Relaxed point defects in MgCd4Se5 (I-4)

Each is one defect in a periodic cell, named by the atoms that it adds and removes. Nearby atoms may have rearranged, and its site needn't be the most stable one. Unless it was free, the lattice is the bulk crystal's, which may come from another functional.

One interstitial O atom (Cd20Mg5OSe25, charge +2), relaxed in r2SCAN+rVV10:
51
Lattice="0 9.5887 0 -9.5887 0 0 -4.7944 4.7944 15.1634" pbc="T T T"
Cd -1.931 3.863 0.001
Se -7.718 0.994 1.376
Se -9.557 4.91 1.44
Se -1.853 8.662 1.398
Se -3.88 2.901 1.534
Se -5.727 6.707 1.58
Cd -7.267 8.433 2.703
Cd -2.591 1.084 2.866
Cd -8.445 3.034 2.873
Mg -4.794 4.773 2.978
Cd -1.004 6.756 3.001
Se -10.343 2.11 4.419
Se -2.912 5.649 4.442
Se -6.517 3.727 4.518
Se -8.753 7.691 4.683
Se -3.734 9.646 5.206
Cd -7.714 5.578 5.936
Mg -9.751 9.739 5.868
Cd -1.957 3.783 6.037
Cd -4.098 7.095 6.184
O -2.168 9.6 6.287
Cd -5.633 11.502 6.262
Se -7.786 10.47 7.393
Se -9.603 4.722 7.524
Se -3.794 2.999 7.748
Se -6.037 6.558 7.721
Se -11.988 8.495 7.853
Cd -8.574 12.398 9.041
Cd -10.313 6.601 9.128
Cd -6.783 8.711 9.077
Mg -4.855 4.827 9.177
Cd -2.997 10.691 9.395
Se -12.521 5.951 10.437
Se -6.722 3.864 10.585
Se -8.667 7.817 10.683
Se -4.97 9.654 10.714
Se -10.486 11.548 10.655
Cd -11.554 3.987 11.986
Cd -7.667 5.811 12.084
Cd -3.869 7.747 12.161
Mg -9.628 9.673 12.158
Cd -5.869 11.601 12.252
Se -9.617 4.833 13.557
Se -11.482 8.707 13.598
Se -13.429 12.618 13.59
Se -5.766 6.725 13.657
Se -7.79 10.552 13.682
Mg -4.813 4.858 15.062
Cd -10.515 6.75 15.069
Cd -12.434 10.663 15.051
Cd -8.685 12.551 15.13

One interstitial O atom (Cd40Mg10OSe50, charge -2), relaxed in r2SCAN+rVV10:
101
Lattice="-9.5887 -9.5887 -6.0654 -14.3831 4.7944 -3.0327 9.5887 0 -12.1308" pbc="T T T"
Se -12.534 -3.887 -19.744
Cd -7.668 -3.864 -18.273
Cd -11.521 -5.771 -18.187
Cd -5.685 -7.604 -18.09
Mg -9.526 0.001 -18.135
Se -5.701 -2.889 -16.891
Se -11.486 -0.917 -16.761
Se -9.585 -4.797 -16.686
Se -7.665 0.786 -16.586
Se -3.977 -6.427 -16.483
Cd -2.94 -8.456 -15.187
Cd -8.704 -6.803 -15.186
Cd 0.932 -6.71 -15.181
Cd -10.614 -2.863 -15.187
Cd -0.867 -2.876 -15.201
Cd -2.832 1.02 -15.175
Mg -14.382 -4.816 -15.124
Cd -6.568 -1.255 -14.925
Mg -5.02 -4.306 -14.806
Se -6.737 -5.955 -13.727
Se -16.269 -5.721 -13.662
Se -12.534 -3.872 -13.659
Se -2.68 -3.948 -13.691
O -5.718 -2.907 -13.687
Se -6.727 3.996 -13.689
Se -0.905 -7.776 -13.608
Se 0.997 -1.865 -13.621
Se -8.85 -1.808 -13.599
Se 4.845 0.032 -13.587
Se -4.749 0.231 -13.62
Se -0.885 1.889 -13.602
Cd -7.338 -3.692 -12.384
Cd -4.122 -2.074 -12.376
Mg -0.057 -0.057 -12.153
Cd -5.751 -7.711 -12.094
Cd -1.833 -5.813 -12.104
Cd -11.426 -5.738 -12.135
Cd -17.241 -3.804 -12.108
Cd 1.955 -3.832 -12.121
Cd 5.801 -1.991 -12.139
Cd -13.348 -1.924 -12.059
Mg -9.625 0.053 -12.12
Cd -5.773 2.096 -12.123
Se -9.412 -4.724 -10.774
Se -2.002 -1.018 -10.808
Se -7.683 0.927 -10.677
Se 1.837 0.915 -10.738
Se -7.745 -8.643 -10.621
Se -3.839 -6.665 -10.572
Se -13.381 -6.637 -10.557
Se -19.163 -4.804 -10.59
Se 0.06 -4.803 -10.554
Se 3.856 -2.858 -10.555
Se -11.432 -0.894 -10.578
Se -15.289 -2.923 -10.543
Se -3.842 2.929 -10.521
Se -5.708 -2.928 -10.37
Cd -10.43 -2.923 -9.169
Cd -0.992 -2.802 -9.164
Cd -2.873 0.844 -9.192
Cd -8.669 -6.63 -9.134
Mg -14.333 -4.783 -9.076
Cd -20.175 -2.88 -9.079
Cd -16.279 -0.968 -9.052
Cd -6.729 -0.938 -9.051
Cd 2.858 -0.878 -9.107
Cd -12.455 1.047 -9.108
Cd -8.596 2.82 -9.102
Mg -4.745 -4.812 -9.042
Se -16.207 -5.767 -7.653
Se -12.413 -3.86 -7.68
Se -6.658 -5.755 -7.632
Se -2.857 -3.872 -7.599
Se -18.274 -1.862 -7.554
Se 0.912 -1.826 -7.571
Se 4.83 -0.029 -7.57
Se -14.361 0.072 -7.578
Se -1.011 1.816 -7.556
Se -10.514 -7.65 -7.519
Se -8.657 -1.87 -7.499
Se -4.78 0.023 -7.546
Se -10.507 1.899 -7.519
Cd -13.334 -1.905 -6.155
Mg -9.612 -9.564 -6.079
Cd -7.577 -3.831 -6.079
Cd -3.806 -1.936 -6.066
Mg -9.59 0.01 -6.054
Mg -0.004 0.012 -6.051
Cd -11.526 3.86 -6.056
Cd -11.633 -5.761 -5.994
Cd -15.426 1.899 -5.968
Cd -5.696 1.977 -6.028
Se -9.558 -4.809 -4.627
Se -11.443 -0.913 -4.576
Se -1.858 -0.946 -4.56
Se -7.67 0.91 -4.613
Se -5.672 -2.925 -4.471
Se -13.468 2.957 -4.518
Cd -6.645 -0.932 -3.009
Cd -2.826 0.97 -3.018
Cd -8.574 2.829 -3.041

One interstitial O atom (Cd40Mg10OSe50), loosely relaxed in r2SCAN+rVV10:
101
Lattice="-9.5887 -9.5887 -6.0654 -14.3831 4.7944 -3.0327 9.5887 0 -12.1308" pbc="T T T"
Se -12.523 -3.845 -19.784
Cd -5.734 -7.672 -18.2
Cd -11.532 -5.741 -18.241
Cd -7.623 -3.796 -18.245
Se -9.598 -4.714 -16.756
Se -11.474 -0.906 -16.742
Se -7.734 0.896 -16.689
Se -3.857 -6.665 -16.645
Se -5.712 -2.931 -16.632
Cd -8.541 -6.641 -15.295
Cd -2.874 -8.629 -15.179
Cd 0.955 -6.722 -15.167
Mg -14.407 -4.767 -15.177
Mg -4.794 -4.81 -15.164
Cd -0.955 -2.87 -15.163
Cd -10.563 -2.824 -15.166
Cd -6.732 -0.991 -15.154
Cd -2.847 0.93 -15.144
Se -10.744 -7.235 -13.937
Se -6.663 -5.761 -13.693
Se -16.255 -5.727 -13.701
Se -2.923 -3.868 -13.71
Se -12.591 -3.707 -13.726
Se -6.682 3.87 -13.712
Se -0.951 -7.701 -13.621
Se -8.666 -1.888 -13.588
Se 0.928 -1.863 -13.606
Se -4.8 -0.016 -13.637
Se -0.919 1.87 -13.591
Cd -7.657 -3.856 -12.151
Cd -5.783 1.937 -12.155
Cd -5.752 -7.681 -12.11
Cd -1.935 -5.747 -12.138
Cd -11.627 -5.524 -12.075
Cd -17.229 -3.828 -12.139
Cd 1.93 -3.818 -12.135
Cd -3.838 -1.956 -12.132
Cd 5.744 -1.938 -12.129
Cd -13.461 -1.83 -12.096
Mg -9.589 -0.002 -12.131
Mg 0.001 -0.001 -12.127
Se -1.88 -0.935 -10.67
Se -7.713 0.925 -10.663
Se 1.884 0.92 -10.667
Se -7.582 -8.743 -10.564
Se -13.447 -6.684 -10.575
Se -3.853 -6.665 -10.571
Se -19.117 -4.799 -10.564
Se -9.572 -4.818 -10.62
Se -0.029 -4.729 -10.62
Se -15.305 -2.918 -10.556
Se -5.731 -2.937 -10.576
Se 3.856 -2.92 -10.557
Se -11.45 -0.931 -10.648
Se -3.897 2.962 -10.612
Cd -2.973 0.926 -9.19
Cd -8.606 -6.797 -9.126
Mg -14.376 -4.809 -9.105
Mg -4.792 -4.801 -9.099
Cd -10.531 -2.881 -9.103
Cd -20.132 -2.85 -9.096
Cd -0.977 -2.831 -9.068
Cd -6.73 -0.977 -9.11
Cd 2.852 -0.964 -9.086
Cd -16.306 -0.945 -9.104
Cd -12.445 0.977 -9.102
Cd -8.627 2.857 -9.095
Se -10.512 -7.73 -7.55
Se -16.232 -5.733 -7.615
Se -6.671 -5.734 -7.646
Se -12.499 -3.882 -7.644
Se -2.927 -3.864 -7.633
Se -14.363 -0.016 -7.575
Se -4.793 -0.024 -7.569
Se 4.796 -0.009 -7.587
Se -8.647 -1.891 -7.539
Se -18.241 -1.839 -7.55
Se 0.92 -1.848 -7.52
Se -10.496 1.84 -7.529
O -0.623 1.558 -6.393
Cd -11.51 -5.776 -6.091
Cd -7.646 -3.849 -6.08
Cd -13.4 -1.956 -6.068
Mg -9.568 -0.026 -6.065
Cd -5.752 1.937 -6.073
Cd -3.815 -1.951 -6.042
Cd -15.333 1.865 -5.995
Cd -11.438 3.758 -5.981
Mg 0.066 -0.092 -5.862
Se -9.592 -4.795 -4.565
Se -11.45 -0.939 -4.599
Se -7.703 0.924 -4.6
Se -5.732 -2.925 -4.508
Se -1.885 -1.042 -4.523
Se -13.432 2.888 -4.471
Cd -2.824 0.932 -3.069
Mg -4.795 -4.784 -3.034
Cd -6.721 -0.969 -3.04
Cd -8.594 2.837 -3.003
Mg -14.386 4.784 -3.045
Se -4.78 -0.003 -1.538

One interstitial O atom (Cd40Mg10OSe50, charge -1, atomic moments summing to 0.8 μB), relaxed in r2SCAN+rVV10:
101
Lattice="-9.5887 -9.5887 -6.0654 -14.3831 4.7944 -3.0327 9.5887 0 -12.1308" pbc="T T T"
Se -12.538 -3.874 -19.752
Cd -7.677 -3.867 -18.291
Cd -11.535 -5.764 -18.206
Cd -5.7 -7.616 -18.117
Mg -9.529 -0.004 -18.148
Se -5.695 -2.927 -16.876
Se -9.586 -4.807 -16.706
Se -11.465 -0.937 -16.747
Se -7.653 0.782 -16.613
Se -3.97 -6.471 -16.496
Cd -2.924 -8.508 -15.207
Cd -8.717 -6.819 -15.22
Cd 0.943 -6.716 -15.162
Cd -10.581 -2.885 -15.185
Cd -0.87 -2.818 -15.22
Cd -2.848 1.026 -15.187
Mg -14.384 -4.802 -15.149
Cd -6.554 -1.262 -14.992
Mg -4.987 -4.414 -14.873
Se -6.755 -5.93 -13.731
Se -16.261 -5.724 -13.681
Se -12.522 -3.874 -13.681
Se -2.718 -3.908 -13.712
Se -6.71 3.944 -13.693
Se -0.933 -7.747 -13.61
O -5.658 -3.019 -13.635
Se -8.759 -1.854 -13.605
Se 0.984 -1.864 -13.61
Se 4.836 0.019 -13.599
Se -4.754 0.145 -13.627
Se -0.907 1.881 -13.605
Cd -7.374 -3.746 -12.309
Cd -4.064 -2.068 -12.296
Cd 5.803 -2 -12.16
Mg -0.067 -0.05 -12.152
Cd -5.758 -7.708 -12.085
Cd -1.879 -5.8 -12.096
Cd -11.434 -5.741 -12.147
Cd -17.245 -3.828 -12.119
Cd 1.949 -3.845 -12.137
Cd -13.38 -1.934 -12.096
Mg -9.597 0.024 -12.126
Cd -5.782 2.032 -12.118
Se -2.005 -1.013 -10.78
Se -9.43 -4.737 -10.749
Se -7.702 0.93 -10.658
Se 1.844 0.89 -10.733
Se -7.755 -8.653 -10.636
Se -3.859 -6.667 -10.56
Se -13.386 -6.641 -10.572
Se -19.178 -4.81 -10.607
Se 0.035 -4.796 -10.58
Se -15.299 -2.929 -10.562
Se 3.869 -2.903 -10.575
Se -11.441 -0.913 -10.626
Se -3.856 2.926 -10.546
Se -5.718 -2.919 -10.371
Cd -10.457 -2.9 -9.161
Cd -2.891 0.876 -9.171
Cd -8.658 -6.661 -9.118
Mg -14.343 -4.79 -9.092
Cd -20.172 -2.885 -9.089
Cd -1 -2.824 -9.144
Cd -16.285 -0.978 -9.073
Cd 2.86 -0.937 -9.125
Cd -12.451 1.014 -9.13
Cd -8.614 2.856 -9.104
Mg -4.764 -4.818 -9.029
Cd -6.747 -0.926 -9.03
Se -16.22 -5.77 -7.667
Se -12.429 -3.863 -7.685
Se -6.673 -5.748 -7.616
Se -2.879 -3.872 -7.597
Se -18.273 -1.866 -7.566
Se 0.91 -1.846 -7.577
Se 4.803 -0.011 -7.59
Se -14.365 0.058 -7.597
Se -1.002 1.816 -7.561
Se -10.528 -7.652 -7.52
Se -8.674 -1.872 -7.495
Se -4.784 0.015 -7.542
Se -10.518 1.896 -7.54
Cd -13.344 -1.906 -6.163
Mg -9.617 -9.558 -6.078
Cd -7.618 -3.833 -6.061
Cd -3.826 -1.944 -6.051
Mg -9.587 0.027 -6.065
Mg -0.013 -0.007 -6.065
Cd -11.536 3.845 -6.068
Cd -11.623 -5.752 -5.999
Cd -15.416 1.9 -6.001
Cd -5.707 1.973 -6.034
Se -9.58 -4.806 -4.585
Se -11.456 -0.891 -4.6
Se -1.87 -0.945 -4.57
Se -7.68 0.92 -4.612
Se -5.698 -2.934 -4.466
Se -13.48 2.958 -4.521
Cd -6.665 -0.933 -3.017
Cd -2.84 0.97 -3.026
Cd -8.599 2.833 -3.043

One interstitial O atom (Cd40Mg10OSe50, charge +1, atomic moments summing to 0.7 μB), relaxed in r2SCAN+rVV10:
101
Lattice="-9.5887 -9.5887 -6.0654 -14.3831 4.7944 -3.0327 9.5887 0 -12.1308" pbc="T T T"
Mg -14.381 -4.784 -21.208
Se -12.49 -3.834 -19.741
Cd -5.785 -7.64 -18.16
Cd -11.555 -5.76 -18.176
Cd -7.678 -3.787 -18.187
O -10.399 -0.834 -16.962
Se -9.615 -4.783 -16.672
Se -7.622 1.009 -16.743
Se -3.873 -6.662 -16.614
Se -5.738 -2.923 -16.623
Se -11.954 -1.203 -16.291
Cd 0.71 -6.764 -15.317
Cd -2.905 -8.636 -15.16
Cd -8.642 -6.731 -15.159
Mg -4.823 -4.794 -15.15
Cd -6.777 -0.954 -15.213
Mg -14.423 -4.847 -15.139
Cd -1.03 -2.843 -15.145
Cd -2.897 0.959 -15.145
Cd -10.57 -3.133 -14.889
Se -16.3 -5.747 -13.677
Se -6.691 -5.73 -13.685
Se -2.959 -3.859 -13.672
Se -4.847 -0.011 -13.655
Se -6.668 3.879 -13.673
Se -8.677 -1.878 -13.605
Se 0.896 -1.843 -13.627
Se 4.771 0.008 -13.61
Se -0.963 1.887 -13.592
Se -0.971 -7.728 -13.547
Se -12.62 -4.014 -13.542
Cd -5.8 -7.667 -12.121
Cd -2.008 -5.753 -12.115
Cd -17.263 -3.839 -12.128
Cd -7.667 -3.833 -12.122
Cd -13.423 -1.98 -12.071
Cd -3.87 -1.916 -12.117
Cd 5.777 -1.922 -12.133
Mg -9.613 -0.026 -12.123
Mg -0.034 0.026 -12.125
Cd -5.782 1.922 -12.127
Cd -11.546 -5.883 -12.017
Cd 1.762 -3.621 -11.95
Se -7.745 -8.679 -10.656
Se -11.469 -0.947 -10.653
Se -1.894 -0.932 -10.662
Se -7.747 0.924 -10.672
Se -3.909 -6.686 -10.552
Se -19.185 -4.797 -10.6
Se -9.6 -4.807 -10.604
Se -15.336 -2.953 -10.554
Se -5.746 -2.92 -10.556
Se 3.873 -2.938 -10.583
Se 1.85 0.911 -10.647
Se -3.893 2.909 -10.566
Se -13.508 -6.723 -10.492
Se -0.071 -4.844 -10.547
Cd -8.641 -6.744 -9.093
Mg -14.428 -4.816 -9.063
Mg -4.817 -4.794 -9.098
Cd -10.566 -2.879 -9.083
Cd -20.122 -2.836 -9.112
Cd -1.009 -2.83 -9.062
Cd -6.751 -0.954 -9.107
Cd 2.852 -0.972 -9.098
Cd -16.285 -0.949 -9.145
Cd -12.453 0.943 -9.093
Cd -2.877 0.962 -9.092
Cd -8.647 2.831 -9.085
Se -16.297 -5.721 -7.584
Se -6.688 -5.724 -7.633
Se -12.547 -3.851 -7.633
Se -2.955 -3.855 -7.62
Se -18.208 -1.865 -7.588
Se -14.387 0.005 -7.58
Se -4.823 0.012 -7.583
Se 4.774 -0.018 -7.566
Se -10.524 -7.72 -7.517
Se -8.68 -1.857 -7.541
Se 0.93 -1.902 -7.54
Se -10.538 1.859 -7.527
Se -0.94 1.856 -7.534
Cd -11.573 -5.755 -6.101
Cd -7.65 -3.81 -6.104
Cd -13.441 -1.926 -6.052
Cd -3.852 -1.905 -6.061
Mg -9.61 -0.004 -6.051
Mg -0.004 -0.018 -6.083
Cd -15.257 1.993 -6.079
Cd -11.506 3.836 -6.074
Cd -5.786 1.928 -6.039
Se -9.634 -4.727 -4.594
Se -11.492 -0.915 -4.587
Se -1.877 -0.925 -4.607
Se -7.747 0.929 -4.579
Se -5.745 -2.902 -4.51
Se -13.418 2.954 -4.475
Mg -4.616 -4.713 -3.129
Cd -6.715 -0.939 -3.038
Cd -2.862 0.917 -2.996
Cd -8.642 2.86 -3.008
